Relaxed structures from a DFT study of interstitial H near the interface of monoclinic HfO2(001) on amorphous SiO2

They can include metastable forms and reference structures, such as a clean host or a free molecule. Learned potentials proposed many of the starting structures, and made any amorphous part.

A periodic cell (HHf100O356Si78, charge -1), relaxed in HSE06:
535
Lattice="11.5873 11.5557 0 -11.3424 11.5557 0 0 0 26.6217" pbc="T T T"
O -0.964 1.834 0.107
O 0.53 4.086 0.056
O 2.881 8.651 0.103
O -3.526 8.836 0.108
O 7.942 8.838 0.104
O -8.01 11.328 0.091
O 3.459 11.328 0.1
O -0.84 13.384 0.112
O 0.651 15.637 0.059
O 3 20.202 0.092
O 1.185 6.74 0.22
O 1.301 18.293 0.212
O -5.186 15.714 0.305
O 6.282 15.712 0.316
O -1.831 5.299 0.526
O 0.59 9.311 0.527
O -8.561 13.858 0.511
O 2.905 13.857 0.518
O -1.707 16.854 0.524
O 0.711 20.866 0.511
O -3.885 11.811 0.628
O 7.583 11.818 0.619
Hf -5.777 11.41 0.686
Hf 5.693 11.409 0.68
O -6.015 7.021 0.764
O 5.455 7.024 0.759
Hf 3.547 6.788 0.954
Hf -1.468 9.018 0.983
Hf 3.664 18.341 0.958
Hf -1.344 20.574 0.974
Hf 0.786 2.237 1.226
Hf 0.908 13.79 1.231
Hf -3.588 16.048 1.25
Hf -3.707 4.49 1.259
Hf -2.219 12.349 1.416
Hf 9.248 12.35 1.412
Hf -6.616 14.756 1.392
Hf 4.851 14.752 1.401
Hf 0.128 5.59 1.592
Hf -9.059 10.103 1.554
Hf 2.408 10.104 1.567
Hf 0.251 17.146 1.59
Hf -4.646 7.993 1.682
Hf 6.819 8 1.68
O 3.613 4.909 1.757
O -10.147 11.875 1.777
O 1.321 11.876 1.788
O -3.034 14.244 1.808
O 8.436 14.244 1.818
O 3.74 16.46 1.763
O -5.613 9.733 1.886
O 5.849 9.739 1.887
O -0.837 7.356 2.01
O -0.716 18.912 2.001
O -1.338 10.693 2.404
O 10.127 10.694 2.397
O -5.874 13.009 2.357
O 5.592 13.004 2.365
O 0.906 3.779 2.545
O -3.723 6.17 2.468
O 1.031 15.335 2.547
O -3.6 17.729 2.46
O -8.181 8.36 2.567
O 3.283 8.357 2.574
O -0.643 1.748 2.739
O -2.85 8.67 2.723
O 8.615 8.674 2.717
O -0.521 13.303 2.743
O 1.672 6.272 2.829
O -7.607 10.967 2.779
O 3.852 10.964 2.796
O -5.043 15.579 2.82
O 6.425 15.574 2.832
O 1.802 17.829 2.82
O -1.141 5.119 3.23
O -7.798 14.415 3.224
O 3.666 14.412 3.233
O -1.012 16.68 3.23
O 1.247 9.742 3.279
O -3.194 12.121 3.292
O 8.266 12.117 3.284
O 1.372 21.299 3.269
O -5.577 7.585 3.495
O 5.887 7.589 3.49
Hf 2.619 4.623 3.701
Hf -1.972 6.973 3.719
Hf -6.63 9.354 3.749
Hf -11.128 11.561 3.657
Hf 0.336 11.561 3.666
Hf 7.267 13.848 3.697
Hf -4.198 13.854 3.689
Hf 2.741 16.177 3.703
Hf -1.85 18.531 3.711
Hf 4.833 9.354 3.757
Hf -7.373 12.614 4.03
Hf 4.089 12.612 4.043
Hf 1.767 7.935 4.142
Hf -2.801 10.303 4.109
Hf 8.663 10.304 4.104
Hf 1.892 19.492 4.135
Hf -0.608 3.356 4.163
Hf -5.15 5.692 4.185
Hf -0.484 14.913 4.163
Hf -5.029 17.25 4.177
O 2.057 12.345 4.422
O -9.408 12.352 4.405
O -2.611 3.042 4.511
O 4.318 5.399 4.476
O -4.812 10.038 4.452
O 6.652 10.038 4.458
O -2.489 14.613 4.491
O 4.444 16.946 4.482
O -0.241 7.56 4.573
O -0.117 19.124 4.559
O 10.544 10.563 5.045
O -5.482 12.879 5.025
O 5.982 12.878 5.039
O 1.305 3.645 5.1
O -3.248 5.935 5.121
O -0.919 10.559 5.054
O 1.43 15.199 5.105
O -3.128 17.496 5.111
O -7.82 8.257 5.158
O 3.639 8.261 5.164
O -0.311 1.473 5.336
O -7.088 10.728 5.344
O -0.189 13.029 5.341
O 2.067 6.082 5.417
O -2.511 8.388 5.375
O 4.377 10.727 5.357
O -4.74 15.342 5.374
O 6.728 15.337 5.391
O 2.192 17.639 5.411
O -2.389 19.948 5.368
O 1.359 8.974 5.926
O -3.185 11.284 5.933
O 8.279 11.303 5.924
O -7.749 13.608 5.894
O 3.716 13.602 5.909
O 1.486 20.531 5.917
O -0.968 4.386 5.958
O 5.954 6.598 6.045
O -0.846 15.94 5.956
O -5.509 6.589 6.053
Hf 1.594 1.744 6.285
Hf -5.186 10.963 6.298
Hf 6.279 10.965 6.303
Hf 1.712 13.295 6.301
Hf -2.865 15.617 6.343
Hf -0.489 20.18 6.343
Hf -2.985 4.058 6.355
Hf 3.927 6.366 6.381
Hf -0.615 8.623 6.355
Hf 4.05 17.913 6.382
Hf -8.357 9.66 6.748
Hf -1.441 11.979 6.723
Hf 10.026 11.978 6.717
Hf -6.026 14.315 6.714
Hf 5.438 14.31 6.727
Hf 0.772 5.07 6.796
Hf -3.765 7.349 6.8
Hf 3.097 9.665 6.761
Hf 0.893 16.626 6.793
Hf -3.645 18.909 6.793
O -9.33 11.449 7.032
O 4.363 4.541 7.134
O -4.761 9.117 7.091
O 6.708 9.128 7.097
O 2.131 11.452 7.06
O -2.4 13.782 7.091
O 9.089 13.793 7.132
O 4.485 16.088 7.145
O -0.148 6.86 7.243
O -0.026 18.42 7.223
O -5.144 12.611 7.637
O -0.463 21.835 7.643
O 1.647 3.356 7.709
O -0.588 10.275 7.661
O 6.326 12.605 7.661
O 1.771 14.911 7.717
O -2.896 5.652 7.774
O -7.468 7.958 7.763
O 3.995 7.965 7.767
O -2.772 17.215 7.756
O 0.104 1.292 7.945
O -6.678 10.52 7.927
O 4.78 10.522 7.937
O 2.448 5.919 8.04
O -2.113 8.189 8.036
O 0.219 12.845 7.957
O -4.326 15.19 7.978
O 7.14 15.177 7.996
O 2.571 17.471 8.038
O -1.99 19.752 8.028
O 2.001 9.307 8.519
O 8.95 11.639 8.517
O -2.503 11.652 8.527
O -7.064 13.997 8.527
O 4.397 13.985 8.543
O 2.135 20.862 8.508
O -0.312 4.708 8.617
O -0.177 16.281 8.604
O -4.804 7.03 8.679
O 6.664 7.043 8.67
Hf -5.801 8.807 8.938
Hf 5.664 8.808 8.943
Hf -10.371 11.121 8.875
Hf 1.065 11.117 8.906
Hf -3.435 13.446 8.894
Hf 8.029 13.423 8.905
Hf 3.328 4.215 8.975
Hf 3.435 15.758 8.981
Hf -1.233 6.514 9.08
Hf -1.116 18.071 9.071
Hf -6.629 12.168 9.285
Hf 4.809 12.151 9.3
Hf 0.162 2.896 9.376
Hf -4.373 5.204 9.444
Hf -2.087 9.838 9.371
Hf 9.386 9.83 9.364
Hf 0.267 14.465 9.388
Hf -4.235 16.769 9.438
Hf 2.486 7.557 9.464
Hf 2.609 19.11 9.457
O -8.632 11.823 9.649
O -4.078 9.534 9.704
O 7.392 9.548 9.716
O 2.812 11.809 9.684
O -1.723 14.082 9.786
O -1.827 2.436 9.863
O 0.528 7.092 9.933
O 5.21 16.439 9.864
O -6.253 16.457 9.858
O 0.648 18.665 9.919
O -0.212 10.119 10.239
O -4.747 12.419 10.217
O -0.076 21.705 10.2
O 2.024 3.19 10.299
O 6.701 12.398 10.253
O 2.147 14.725 10.316
O -2.508 5.373 10.399
O -7.039 7.733 10.389
O 4.426 7.74 10.386
O -2.396 17.009 10.387
O 0.475 1.002 10.546
O -6.33 10.228 10.509
O 5.136 10.229 10.513
O 7.456 14.837 10.532
O -4.009 14.881 10.523
O 2.829 5.609 10.641
O 0.554 12.542 10.579
O 2.949 17.155 10.637
O -1.774 7.902 10.738
O -1.638 19.507 10.723
O 2.115 8.825 11.117
O -2.504 10.913 11.131
O 8.978 10.956 11.136
O -7.016 13.17 11.062
O 4.429 13.165 11.08
O 2.233 20.373 11.11
O -0.212 3.87 11.25
O -0.089 15.48 11.222
O -4.758 6.095 11.515
Hf -8.998 12.767 11.515
Hf 2.414 12.754 11.544
O -4.637 17.677 11.513
Hf -2.248 3.616 11.581
Hf 4.713 5.915 11.63
Hf -4.422 10.439 11.599
Hf 7.069 10.454 11.597
Hf -2.152 15.145 11.616
Hf 4.822 17.469 11.632
Hf 0.113 8.244 11.734
Hf 0.243 19.805 11.713
Hf 10.768 11.537 11.83
Hf 6.243 13.747 11.797
Hf -5.166 13.757 11.816
Hf -7.606 9.458 11.902
Hf 3.856 9.462 11.903
Hf -0.752 11.508 11.911
Hf 1.561 4.589 12.034
Hf 1.658 16.141 12.032
O -8.467 11.122 12.323
Hf -3.061 7.016 12.386
O -3.968 8.726 12.362
O 7.523 8.752 12.351
O 3.028 11.136 12.361
Hf -2.922 18.574 12.354
O -1.612 13.356 12.541
O -6.307 15.409 12.515
O 5.117 15.395 12.494
O 1.466 6.883 12.614
O 1.579 18.415 12.581
O -0.315 21.397 12.709
O 2.553 2.893 12.832
O -0.431 9.792 12.774
O -4.225 12.179 12.784
O 9.756 13.212 12.788
O 7.33 12.226 12.879
O 2.647 14.431 12.861
O -7.462 7.686 12.99
O 4.025 7.696 12.99
O -3.634 14.447 13.015
O 7.723 14.623 13.04
O -2.119 4.91 13.091
O -6.043 10.456 13.101
O 5.474 10.502 13.076
O -2.043 16.531 13.067
O -0.992 7.036 13.177
O -10.654 12.216 13.16
O 0.81 12.171 13.196
O -0.859 18.625 13.163
O 3.292 5.382 13.264
O 3.402 16.932 13.28
Si -7.334 14.644 13.541
Si 4.106 14.643 13.546
Si 2.741 6.875 13.599
Si -2.921 12.965 13.589
O -6.58 13.136 13.594
O 4.888 13.134 13.614
Si 8.371 13.264 13.641
O 0.556 16.315 13.642
Si 2.835 18.425 13.59
O 0.475 4.761 13.652
H -2.238 11.605 13.785
Si -0.883 5.55 13.936
Si -0.789 17.13 13.919
Si -6.291 11.598 14.23
Si 5.182 11.59 14.237
O 1.671 9.79 14.297
O -3.268 18.502 14.347
O 1.732 21.382 14.272
O -3.4 6.895 14.367
Si 0.896 11.249 14.509
Si -10.634 11.285 14.469
O 2.39 7.383 15.095
O 4.009 10.962 15.115
O 10.792 11.018 15.066
O -7.523 11.068 15.096
O -7.47 15.056 15.053
O 4.022 15.064 15.059
O 2.431 18.963 15.065
O -0.533 10.957 15.227
O -3.136 13.298 15.233
O 8.342 13.25 15.266
O -5.172 11.806 15.356
O 6.295 11.816 15.373
O -1.067 5.321 15.534
O -2.417 9.031 15.549
O -0.956 16.93 15.522
Si 1.745 20.356 15.537
Si 1.678 8.765 15.563
O 8.972 9.109 15.563
O -9.826 11.96 15.722
O 1.76 11.978 15.695
Si -3.213 7.622 15.773
Si -3.113 19.218 15.759
O 0.141 8.546 15.975
O 0.201 20.201 15.962
Si -0.981 21.324 16.012
Si -1.038 9.671 16.06
Si -4.41 12.97 16.175
Si 7.034 12.952 16.229
Si -8.559 11.128 16.309
Si 2.969 11.1 16.322
O -4.661 7.866 16.426
O 6.774 7.864 16.412
O -5.358 14.289 16.427
O 6.14 14.303 16.434
Si -6.744 15.126 16.479
Si 4.743 15.139 16.485
O -9.002 9.597 16.681
O 2.479 9.592 16.719
O 4.75 5.152 16.77
O 4.905 16.716 16.775
O -2.441 6.82 16.985
O -2.316 18.442 16.972
Si -1.215 5.779 17.071
Si -1.098 17.39 17.058
O 10.241 10.314 17.512
O -7.822 14.524 17.513
O 3.679 14.521 17.519
O 0.153 6.484 17.563
O -6.872 7.714 17.64
O -1.217 10.125 17.582
O -7.952 11.875 17.593
O 3.592 11.869 17.587
O 0.272 18.096 17.553
O 4.583 7.701 17.66
O -4.121 12.349 17.654
O 7.338 12.335 17.692
Si -5.364 8.327 17.783
Si 6.09 8.313 17.783
Si 4.202 6.142 17.929
O -5.135 9.911 17.87
O 6.317 9.901 17.882
Si 4.329 17.715 17.916
O 2.748 17.564 18.107
O -1.449 4.62 18.226
O 2.627 6.005 18.164
O -1.333 16.226 18.207
Si 3.224 13.242 18.371
Si -8.278 13.256 18.378
O 1.489 1.726 18.706
Si -4.424 11.119 18.679
Si 7.036 11.088 18.71
O 1.646 13.252 18.675
Si 1.186 6.341 18.783
Si 1.321 17.91 18.756
Si -1.408 10.559 19.102
Si 10.065 10.58 19.076
O 4.994 5.65 19.247
O -4.812 7.704 19.19
O 6.665 7.69 19.18
O 5.091 17.231 19.254
O -3.001 10.729 19.371
O 8.469 10.692 19.373
O -0.581 11.914 19.375
O 10.866 11.922 19.454
O 1.252 7.706 19.622
O 1.433 19.253 19.627
Si -0.757 4.353 19.698
O 0.652 5.151 19.736
O -7.39 13.305 19.71
O 4.099 13.298 19.71
Si -0.63 15.916 19.665
O 0.781 16.713 19.698
O -5.514 11.429 19.831
Si 0.516 13.004 19.811
Si 0.386 1.458 19.862
O 5.959 11.406 19.868
O -0.598 20.935 19.931
O -0.454 2.814 20.037
Si 6.151 6.428 20.046
O -0.317 14.368 19.961
Si -5.33 6.443 20.053
O -0.751 9.418 20.052
O -4.096 5.455 20.321
O -3.952 17.006 20.318
Si 0.709 8.902 20.531
O -9.642 10.102 20.451
O 1.824 10.087 20.463
Si 0.846 20.458 20.496
Si 4.943 12.345 20.69
Si -6.524 12.352 20.672
O -1.682 4.861 20.927
O -1.542 16.393 20.918
O -10.147 12.533 21.202
O 1.301 12.529 21.17
Si -3.148 5.016 21.55
O -6.008 6.829 21.483
O 5.468 6.823 21.471
O -7.651 11.526 21.535
O 3.8 11.534 21.543
O -5.516 13.272 21.521
O 5.949 13.269 21.536
Si -3.007 16.559 21.546
Si -9.253 11.216 21.576
Si 2.196 11.219 21.574
O -6.115 15.755 21.986
O 5.342 15.756 21.993
O 0.584 8.443 22.082
O -3.593 15.145 22.143
O 7.864 15.153 22.147
O 0.675 20.022 22.051
Si -5.096 14.558 22.373
Si 6.365 14.561 22.382
Si 5.038 5.705 22.559
Si 5.153 17.262 22.567
O -3.177 6.197 22.682
O -3.036 17.739 22.681
O -9.728 10.587 23.014
O 1.714 10.606 23.017
O 3.548 5.833 23.105
O 3.662 17.387 23.111
Si 0.758 9.327 23.421
Si 0.878 20.878 23.406
O -5.333 17.4 23.843
O -5.464 5.845 23.852
O -0.683 9.805 23.95
O -5.281 14.038 23.904
O 6.185 14.041 23.913
O -0.553 21.373 23.944
Si -4.071 6.614 23.985
Si -3.937 18.164 23.978
O 7.13 8.171 24.244
O -4.349 8.175 24.251
O -1.199 12.246 24.338
O 10.261 12.255 24.334
O -0.221 2.983 24.422
O 1.71 4.682 24.364
O -0.101 14.531 24.426
O 1.831 16.227 24.366
O -3.177 10.407 24.496
O 8.292 10.407 24.49
Si 3.22 5.181 24.56
O 1.346 8.417 24.615
O -7.81 12.992 24.589
O 3.657 12.99 24.596
Si 3.338 16.732 24.566
O 1.459 19.956 24.597
O -0.753 5.497 24.762
Si -1.65 10.757 24.804
Si 9.817 10.763 24.799
O -0.629 17.047 24.761
Si -6.534 13.992 24.902
Si 4.931 13.992 24.909
O -7.201 15.45 24.927
O 4.263 15.449 24.933
Si 0.335 4.358 25.07
Si 0.456 15.906 25.072
Si -0.365 1.61 25.211
Si -0.241 13.158 25.217
O -3.314 6.034 25.296
Si -4.187 9.416 25.297
Si 7.283 9.413 25.29
O -3.189 17.583 25.294
O 3.448 6.223 25.711
O -5.514 10.205 25.716
O 5.955 10.201 25.71
O -10.208 12.629 25.673
O 1.26 12.625 25.681
O 3.566 17.775 25.716
Si -1.778 6.213 25.779
Si -1.654 17.766 25.776
O -1.318 7.716 26.016
Si -8.573 12.654 25.981
Si 2.894 12.653 25.989
O -1.197 19.272 26.007
Si 1.383 8.222 26.21
Si 1.503 19.772 26.196
O -1.488 10.755 26.42
O 9.978 10.759 26.414
O -6.132 13.39 26.37
O 5.334 13.39 26.377
